Relaxed crystal structures

BeCN2 (R-3m), relaxed in r2SCAN:
{"group": "R-3m", "cell": {"a": 2.912, "c": 13.275}, "sites": [["Be", "3a", 0, 0, 0], ["C", "3b", 0, 0, 0.5], ["N", "6c", 0, 0, 0.4081]]}

BeCN2 (R-3m), relaxed in r2SCAN:
{"group": "R-3m", "cell": {"a": 5.745, "c": 5.41}, "sites": [["Be", "3a", 0, 0, 0], ["C", "3b", 0, 0, 0.5], ["N", "6c", 0, 0, 0.2771]]}

AlC2N (R-3m), relaxed in r2SCAN:
{"group": "R-3m", "cell": {"a": 3.189, "c": 14.067}, "sites": [["Al", "3a", 0, 0, 0], ["N", "3b", 0, 0, 0.5], ["C", "6c", 0, 0, 0.4115]]}
